Relaxed crystal structures

InP (P63mc), relaxed in HSE06:
{"group": "P6_3mc", "cell": {"a": 4.17, "c": 6.829}, "sites": [["In", "2b", "1/3", "2/3", 0], ["P", "2b", "1/3", "2/3", 0.3752]]}

AlP (P63/mmc), relaxed in HSE06:
{"group": "P6_3/mmc", "cell": {"a": 3.585, "c": 5.713}, "sites": [["Al", "2a", 0, 0, 0], ["P", "2c", "1/3", "2/3", 0.25]]}
